Relaxed surfaces of Sc2SnP (P63/mmc)

Miller indices refer to the conventional cell with roughly a = 3.7 Å, c = 14.8 Å. A slab's termination, or an adsorbate's site, needn't be the most stable one. Unless it was free, the lattice is the bulk crystal's, which may come from another functional.

A (10-10) slab (8 P, 16 Sc and 8 Sn atoms), relaxed in r2SCAN:
32
Lattice="3.685 0 0 0 14.7673 0 0 0 28.7289" pbc="T T F"
Sn 1.842 11.075 8.09
Sc 0 8.815 8.729
Sc 0 13.336 8.729
P 1.842 0.185 9.43
P 1.842 7.199 9.43
Sc 0 1.532 10.667
Sc 0 5.852 10.667
Sn 0 11.075 10.832
Sc 1.842 8.712 11.649
Sc 1.842 13.439 11.649
Sn 1.842 3.692 11.707
P 0 0.074 12.785
P 0 7.31 12.785
Sn 1.842 11.075 13.598
Sc 1.842 1.524 13.885
Sc 1.842 5.86 13.885
Sc 0 8.908 14.844
Sc 0 13.243 14.844
Sn 0 3.692 15.131
P 1.842 7.457 15.944
P 1.842 14.694 15.944
Sn 0 11.075 17.022
Sc 0 1.329 17.08
Sc 0 6.055 17.08
Sn 1.842 3.692 17.897
Sc 1.842 8.915 18.062
Sc 1.842 13.236 18.062
P 0 7.569 19.299
P 0 14.582 19.299
Sc 1.842 1.431 20
Sc 1.842 5.953 20
Sn 0 3.692 20.639

A (20-21) slab (14 P, 28 Sc and 14 Sn atoms), relaxed in r2SCAN with the first 24 atoms held:
56
Lattice="3.685 0 0 1.8425 29.7065 0 0 0 28.1454" pbc="T T F"
Sc 1.842 22.91 11.731
P 3.685 13.996 11.838
Sc 1.842 5.083 11.945
Sc 1.842 27.334 12.209
Sn 1.842 10.211 12.499
P 3.685 21.337 12.631
Sn 3.685 2.756 12.763
Sc 1.842 15.34 13.053
Sc 3.685 7.885 13.318
P 3.685 28.678 13.424
Sc 1.842 19.765 13.531
Sc 3.685 12.309 13.796
Sn 1.842 24.893 14.085
P 1.842 6.312 14.218
Sn 3.685 17.438 14.35
Sc 3.685 0.315 14.64
Sc 3.685 22.567 14.904
P 1.842 13.653 15.011
Sc 3.685 4.74 15.118
Sc 3.685 26.991 15.382
Sn 3.685 9.869 15.672
P 1.842 20.994 15.804
Sn 1.842 2.413 15.936
Sc 3.685 14.997 16.226
Sc 3.685 12.874 7.955
Sn 1.842 25.515 8.35
P 1.842 14.446 8.506
Sc 3.685 23.202 8.749
Sc 3.685 27.683 9.241
P 1.842 21.559 9.34
Sn 3.685 10.443 9.608
Sc 3.685 15.658 9.903
P 1.842 29.167 10.163
Sc 1.842 8.18 10.298
Sc 3.685 20.084 10.402
Sc 1.842 12.696 10.627
P 3.685 6.555 10.912
Sn 3.685 25.22 11.044
Sn 1.842 17.768 11.136
Sc 1.842 0.678 11.507
Sc 1.842 7.588 16.433
P 1.842 28.286 16.673
Sc 3.685 19.496 16.755
Sc 1.842 11.957 16.921
Sn 3.685 24.638 17.088
Sn 1.842 17.149 17.334
P 3.685 6.118 17.498
Sc 3.685 29.676 17.679
Sc 1.842 22.29 17.99
Sc 1.842 4.499 18.124
P 3.685 13.176 18.269
Sn 3.685 2.173 18.555
P 3.685 20.854 19.11
Sc 1.842 14.679 19.161
Sc 1.842 19.183 19.659
Sn 3.685 16.865 20.026

A (10-11) slab (8 P, 16 Sc and 8 Sn atoms), relaxed in r2SCAN with the first 13 atoms held:
32
Lattice="3.685 0 0 1.8425 15.1082 0 0 0 28.4667" pbc="T T F"
P 3.685 13.086 11.919
Sn 1.842 9.253 12.179
Sc 3.685 6.853 12.749
Sc 1.842 14.295 13.268
P 1.842 5.195 13.478
Sc 3.685 11.203 13.689
Sc 3.685 3.536 14.208
Sn 1.842 1.137 14.778
P 1.842 12.412 15.038
Sn 3.685 8.579 15.298
Sc 1.842 6.179 15.868
Sc 3.685 13.621 16.388
P 3.685 4.521 16.598
Sc 3.685 12.415 7.888
P 1.842 13.886 8.663
Sn 3.685 9.815 9.144
Sc 1.842 7.504 9.757
P 3.685 5.812 10.228
Sc 3.685 14.949 10.174
Sc 1.842 11.9 10.575
Sc 1.842 4.217 11.118
Sn 3.685 1.819 11.606
Sc 1.842 10.605 16.884
Sc 1.842 2.945 17.405
Sn 3.685 0.568 17.722
Sn 1.842 8.043 18.219
P 3.685 11.754 18.287
Sc 3.685 5.616 18.89
Sc 1.842 13.107 19.358
P 1.842 4.098 19.875
Sc 3.685 2.387 20.262
Sn 1.842 0.074 20.42

A (21-30) slab (18 P, 36 Sc and 18 Sn atoms), relaxed in r2SCAN:
72
Lattice="9.7495 0 0 0 14.7673 0 0 0 26.1578" pbc="T T F"
Sn 2.396 11.075 8.031
P 6.228 0.103 8.077
P 6.228 7.28 8.077
Sc 4.239 8.794 8.055
Sc 4.239 13.357 8.055
Sc 8.101 1.555 8.832
Sc 8.101 5.828 8.832
Sc 0.77 8.918 9.219
Sc 0.77 13.233 9.219
P 2.723 0.108 9.309
P 2.723 7.276 9.309
Sn 8.499 11.075 9.291
Sn 0.101 3.692 9.657
Sn 5.092 11.075 9.75
Sc 4.855 1.431 9.889
Sc 4.855 5.953 9.889
Sc 6.936 8.72 10.18
Sc 6.936 13.431 10.18
Sn 6.72 3.692 10.272
P 9.067 0.034 10.608
P 9.067 7.35 10.608
Sc 1.417 1.472 11.062
Sc 1.417 5.912 11.062
Sn 1.496 11.075 11.169
Sc 3.498 8.797 11.433
Sc 3.498 13.354 11.433
Sn 3.512 3.692 11.558
P 5.576 0.024 11.901
P 5.576 7.36 11.901
Sn 7.499 11.075 12.242
Sc 7.68 1.501 12.276
Sc 7.68 5.882 12.276
Sc 9.735 8.845 12.628
Sc 9.735 13.306 12.628
Sn 0.126 3.692 12.816
P 2.089 0 13.079
P 2.089 7.384 13.079
Sn 4.053 11.075 13.342
Sc 4.193 1.461 13.53
Sc 4.193 5.922 13.53
Sn 6.429 3.692 13.916
Sc 6.248 8.885 13.882
Sc 6.248 13.266 13.882
P 8.352 7.408 14.257
P 8.352 14.743 14.257
Sn 0.666 11.075 14.6
Sc 0.68 1.413 14.725
Sc 0.68 5.97 14.725
Sn 2.682 3.692 14.988
Sc 2.761 8.855 15.096
Sc 2.761 13.296 15.096
P 4.861 7.417 15.55
P 4.861 14.734 15.55
Sn 7.208 11.075 15.886
Sc 6.992 1.336 15.978
Sc 6.992 6.048 15.978
Sc 9.073 8.815 16.268
Sc 9.073 13.336 16.268
Sn 8.836 3.692 16.408
Sn 4.077 11.075 16.501
P 1.456 7.491 16.849
P 1.456 14.66 16.849
Sc 3.409 1.534 16.939
Sn 5.429 3.692 16.866
Sc 3.409 5.849 16.939
Sc 5.826 8.939 17.326
Sc 5.826 13.212 17.326
Sc 9.688 1.41 18.102
Sn 1.782 3.692 18.127
Sc 9.688 5.974 18.102
P 7.7 7.487 18.081
P 7.7 14.664 18.081
